Relaxed structures: P63/mmc Pr(0001) on Pnma Cr3C2(001)

6 cells of Pr(0001) on 5 of Cr3C2(001), with [11-20] along [120]; the film is strained by +4.9% and +0.1% in the plane and −2.8% along its normal. The learned potential PET-MAD placed the film on the substrate, for up to three pairs of terminations. DFT then relaxed up to 6 Å on each side of the interface, with the rest of the substrate held and the rest of the film rigid, and the same atoms of each slab alone.

The interface (C40Cr60Pr24), relaxed in r2SCAN+rVV10:
124
Lattice="-5.5796 5.4321 0 -8.3694 -5.4321 0 0 0 34.56" pbc="T T F"
C -9.071 -2.279 6.969
C -6.281 -2.279 6.969
C -9.071 3.154 6.969
C -6.281 3.154 6.969
C -3.492 3.154 6.969
Cr -7.676 -3.632 7.13
Cr -10.465 1.8 7.13
Cr -7.676 1.8 7.13
Cr -4.886 1.8 7.13
Cr -2.096 1.8 7.13
Cr -10.464 -1.037 7.511
Cr -7.675 -1.037 7.511
Cr -4.885 -1.037 7.511
Cr -2.095 -1.037 7.511
Cr -4.885 4.395 7.511
C -11.859 0.463 7.699
C -9.069 0.463 7.699
C -6.279 0.463 7.699
C -3.49 0.463 7.699
C -0.7 0.463 7.699
Cr -9.067 -2.628 9.058
Cr -6.277 -2.628 9.058
Cr -9.067 2.804 9.058
Cr -6.277 2.804 9.058
Cr -3.487 2.804 9.058
Cr -7.675 -4.669 9.274
Cr -10.465 0.763 9.274
Cr -7.675 0.763 9.274
Cr -4.885 0.763 9.274
Cr -2.095 0.763 9.274
C -10.462 -1.242 9.503
C -7.673 -1.242 9.503
C -4.883 -1.242 9.503
C -2.093 -1.242 9.503
C -4.883 4.19 9.503
C -9.069 -4.109 10.636
C -11.858 1.323 10.636
C -9.069 1.323 10.636
C -6.279 1.323 10.636
C -3.489 1.323 10.636
Cr -11.859 -0.699 10.857
Cr -9.069 -0.699 10.857
Cr -6.279 -0.699 10.857
Cr -3.49 -0.699 10.857
Cr -6.279 4.733 10.857
Cr -10.464 -2.773 11.235
Cr -7.674 -2.773 11.235
Cr -4.884 -2.773 11.235
Cr -7.674 2.659 11.235
Cr -4.884 2.659 11.235
C -10.473 -0.558 12.382
C -13.255 -0.542 12.379
C -7.679 -0.546 12.384
C -4.878 -0.534 12.374
C -2.089 -0.54 12.367
Cr -9.073 -4.411 12.67
Cr -11.867 1.013 12.658
Cr -9.07 1.007 12.651
Cr -6.268 1.019 12.653
Cr -3.48 1.022 12.667
Cr -11.867 -1.71 13.213
Cr -9.086 -1.719 13.205
Cr -6.274 -1.702 13.179
Cr -3.48 -1.701 13.183
Cr -6.273 3.733 13.195
C -7.693 -3.27 13.503
C -10.469 2.173 13.459
C -7.664 2.173 13.457
C -4.864 2.173 13.501
C -10.463 -3.284 13.554
Cr -13.271 -0.007 14.637
Cr -10.485 -0.003 14.605
Cr -7.687 -0.007 14.587
Cr -4.853 0.01 14.587
Cr -2.078 -0.043 14.583
Cr -6.313 -3.351 14.996
Cr -9.066 2.036 14.978
Cr -6.252 2.047 15.002
Cr -9.099 -3.342 15.119
Cr -3.446 2.076 15.102
C -3.46 -1.423 15.178
C -9.088 -1.341 15.236
C -6.266 -1.344 15.178
C -6.284 4.015 15.223
C -11.874 -1.354 15.256
C -7.66 1.35 16.241
C -7.718 -3.977 16.346
C -10.491 1.425 16.267
C -4.835 1.382 16.293
Cr -4.874 -1.967 16.417
Cr -7.631 -1.863 16.463
Cr -7.687 3.391 16.545
Cr -4.906 3.5 16.549
Cr -10.479 -1.833 16.577
Cr -3.382 -0.008 16.611
C -2.086 1.548 16.593
Cr -0.751 0.026 16.677
Cr -9.112 0.145 16.75
Cr -6.227 0.11 16.717
Cr -11.909 0.17 16.737
Pr -8.662 -3.163 18.691
Pr -3.873 1.587 18.732
Pr -4.851 -2.309 19.05
Pr -7.634 0.361 19.311
Pr -6.777 4.127 19.292
Pr -11.418 -0.509 19.429
Pr -2.585 0.03 22.047
Pr -7.232 -4.499 22.075
Pr -9.868 -1.869 22.116
Pr -9.032 1.83 22.137
Pr -5.287 2.72 22.054
Pr -6.158 -0.993 22.154
Pr -7.854 -2.396 25.066
Pr -4.134 -1.49 25.066
Pr -10.644 0.32 25.066
Pr -6.924 1.226 25.066
Pr -3.205 2.131 25.066
Pr -5.994 4.847 25.066
Pr -9.443 -3.884 27.792
Pr -5.723 -2.978 27.792
Pr -12.232 -1.168 27.792
Pr -8.513 -0.262 27.792
Pr -4.793 0.643 27.792
Pr -7.583 3.359 27.792

The strained slab of P63/mmc Pr(0001) alone (Pr24), relaxed in r2SCAN+rVV10:
24
Lattice="-5.5796 5.4321 0 -8.3694 -5.4321 0 0 0 21.6" pbc="T T F"
Pr -7.68 -1.699 6.517
Pr -3.962 -0.799 6.524
Pr -0.24 0.111 6.52
Pr -10.468 1.02 6.524
Pr -6.749 1.927 6.521
Pr -3.03 2.83 6.525
Pr -6.981 -3.711 9.33
Pr -9.771 -0.998 9.33
Pr -6.051 -0.092 9.325
Pr -2.331 0.814 9.332
Pr -8.84 2.625 9.333
Pr -5.12 3.53 9.327
Pr -7.941 -1.887 12.348
Pr -4.221 -0.981 12.348
Pr -0.501 -0.076 12.348
Pr -10.731 0.829 12.348
Pr -7.011 1.735 12.348
Pr -3.291 2.64 12.348
Pr -9.529 -3.375 15.073
Pr -5.809 -2.469 15.073
Pr -12.319 -0.659 15.073
Pr -8.599 0.247 15.073
Pr -4.879 1.152 15.073
Pr -7.669 3.868 15.073

The interface (C40Cr60Pr24), relaxed in r2SCAN+rVV10:
124
Lattice="-5.5796 5.4321 0 -8.3694 -5.4321 0 0 0 33.6" pbc="T T F"
Cr -13.249 -0.048 6.565
Cr -10.46 -0.048 6.565
Cr -7.67 -0.048 6.565
Cr -4.88 -0.048 6.565
Cr -2.09 -0.048 6.565
Cr -9.071 -3.447 6.74
Cr -6.281 -3.447 6.74
Cr -9.071 1.985 6.74
Cr -6.281 1.985 6.74
Cr -3.491 1.985 6.74
C -11.855 -1.372 6.991
C -9.065 -1.372 6.991
C -6.275 -1.372 6.991
C -3.486 -1.371 6.991
C -6.275 4.06 6.991
C -7.674 -3.994 8.02
C -10.464 1.438 8.02
C -7.674 1.438 8.02
C -4.884 1.438 8.02
C -2.095 1.438 8.02
Cr -10.461 -2.012 8.233
Cr -7.671 -2.012 8.233
Cr -4.881 -2.012 8.233
Cr -7.671 3.42 8.233
Cr -4.881 3.42 8.233
Cr -11.856 0.064 8.62
Cr -9.067 0.064 8.62
Cr -6.277 0.064 8.62
Cr -3.487 0.064 8.62
Cr -0.697 0.064 8.62
C -9.066 -2.156 9.8
C -6.276 -2.156 9.8
C -3.486 -2.156 9.8
C -6.276 3.276 9.8
C -3.486 3.276 9.8
Cr -7.672 -3.702 10.067
Cr -10.461 1.73 10.067
Cr -7.672 1.73 10.067
Cr -4.882 1.73 10.067
Cr -2.092 1.73 10.067
Cr -10.462 -1.001 10.605
Cr -7.672 -1.001 10.605
Cr -4.882 -1.001 10.605
Cr -2.093 -1.001 10.605
Cr -4.882 4.431 10.605
C -11.856 0.556 10.87
C -9.066 0.556 10.87
C -6.277 0.556 10.87
C -3.487 0.556 10.87
C -0.697 0.556 10.87
Cr -9.069 -2.626 12.043
Cr -6.271 -2.618 12.045
Cr -9.062 2.813 12.05
Cr -6.274 2.808 12.048
Cr -3.486 2.802 12.041
Cr -7.682 -4.689 12.39
Cr -10.458 0.75 12.381
Cr -7.672 0.746 12.39
Cr -4.882 0.74 12.407
Cr -2.094 0.741 12.403
C -10.461 -1.282 12.617
C -7.663 -1.275 12.618
C -4.875 -1.271 12.63
C -2.09 -1.274 12.637
C -4.889 4.155 12.625
C -9.069 -4.111 13.732
C -11.86 1.329 13.683
C -9.074 1.331 13.712
C -6.275 1.319 13.731
C -3.485 1.31 13.745
Cr -9.065 -0.7 13.948
Cr -11.856 -0.719 13.951
Cr -6.272 -0.696 13.987
Cr -3.481 -0.7 14.005
Cr -6.285 4.735 14.002
Cr -10.462 -2.776 14.215
Cr -7.675 -2.757 14.196
Cr -4.881 -2.753 14.214
Cr -7.67 2.656 14.195
Cr -4.872 2.662 14.206
C -13.24 -0.381 15.499
C -10.476 -0.383 15.47
C -7.678 -0.412 15.483
C -4.89 -0.424 15.529
C -2.09 -0.393 15.552
Cr -11.85 1.095 15.653
Cr -9.103 1.073 15.74
Cr -9.035 -4.321 15.791
Cr -6.262 1.074 15.8
Cr -3.49 1.079 15.823
Cr -9.088 -1.689 16.094
Cr -6.328 -1.759 16.178
Cr -11.841 -1.687 16.159
Cr -3.485 -1.731 16.177
C -7.663 2.348 16.198
C -4.878 2.366 16.25
Cr -6.255 3.723 16.189
C -10.465 -3.082 16.404
C -7.679 -3.097 16.366
C -4.888 -3.12 16.406
Pr -1.837 -0.03 18.353
Pr -11.963 0.81 18.381
Pr -5.221 -0.835 18.529
Pr -8.163 1.689 18.57
Pr -9.094 -2.074 18.782
Pr -4.461 2.574 18.753
Pr -4.103 -2.512 21.529
Pr -6.883 0.208 21.548
Pr -3.118 1.079 21.549
Pr -7.736 -3.489 21.56
Pr -10.618 -0.7 21.553
Pr -6.03 3.853 21.566
Pr -8.515 -1.254 24.527
Pr -4.796 -0.349 24.527
Pr -1.076 0.556 24.527
Pr -11.305 1.462 24.527
Pr -7.585 2.367 24.527
Pr -3.866 3.272 24.527
Pr -10.104 -2.742 27.253
Pr -6.384 -1.837 27.253
Pr -2.664 -0.932 27.253
Pr -12.893 -0.026 27.253
Pr -9.174 0.879 27.253
Pr -5.454 1.784 27.253
